Relaxed crystal structures

SrPt5 (P6/mmm), relaxed in r2SCAN+rVV10:
{"group": "P6/mmm", "cell": {"a": 5.419, "c": 4.35}, "sites": [["Sr", "1a", 0, 0, 0], ["Pt", "2c", "1/3", "2/3", 0], ["Pt", "3g", 0.5, 0, 0.5]]}

SrPtGe (P213), relaxed in r2SCAN+rVV10:
{"group": "P2_13", "cell": {"a": 6.598}, "sites": [["Sr", "4a", 0.1179, 0.1179, 0.1179], ["Pt", "4a", 0.8331, 0.8331, 0.8331], ["Ge", "4a", 0.4162, 0.4162, 0.4162]]}

Zr4Pt2N (Fd-3m), relaxed in r2SCAN+rVV10:
{"group": "Fd-3m", "origin": 2, "cell": {"a": 12.478}, "sites": [["Zr", "16c", 0, 0, 0], ["Zr", "48f", 0.4425, 0.125, 0.125], ["Pt", "32e", 0.2191, 0.2191, 0.2191], ["N", "16d", 0.5, 0.5, 0.5]]}

SrPt2 (Fd-3m), relaxed in r2SCAN+rVV10:
{"group": "Fd-3m", "origin": 2, "cell": {"a": 7.783}, "sites": [["Sr", "8a", 0.125, 0.125, 0.125], ["Pt", "16d", 0.5, 0.5, 0.5]]}

SrPdPtAs2 (P21/c), relaxed in r2SCAN+rVV10:
{"group": "P2_1/c", "cell": {"a": 9.94, "b": 4.487, "c": 8.851, "beta": 90.72}, "sites": [["Sr", "4e", 0.2454, 0.2379, 0.1273], ["Pd", "4e", 0.1221, 0.7422, 0.3738], ["Pt", "4e", 0.4994, 0.669, 0.142], ["As", "4e", -0.0007, 0.7401, 0.1227], ["As", "4e", 0.3742, 0.6961, 0.3876]]}

SrPt2Cd4 (P42/mnm), relaxed in r2SCAN+rVV10:
{"group": "P4_2/mnm", "cell": {"a": 8.22, "c": 4.46}, "sites": [["Sr", "2a", 0, 0, 0], ["Pt", "4f", 0.2803, 0.2803, 0], ["Cd", "8i", 0.1562, 0.5921, 0]]}

Sr2Pt2Cd (Immm), relaxed in r2SCAN+rVV10:
{"group": "Immm", "cell": {"a": 4.536, "b": 5.924, "c": 9.104}, "sites": [["Sr", "4i", 0, 0, 0.2995], ["Pt", "4g", 0, 0.2714, 0], ["Cd", "2b", 0, 0.5, 0.5]]}

SrPtAs (P213), relaxed in r2SCAN+rVV10:
{"group": "P2_13", "cell": {"a": 6.564}, "sites": [["Sr", "4a", 0.1456, 0.1456, 0.1456], ["Pt", "4a", 0.8363, 0.8363, 0.8363], ["As", "4a", 0.4322, 0.4322, 0.4322]]}
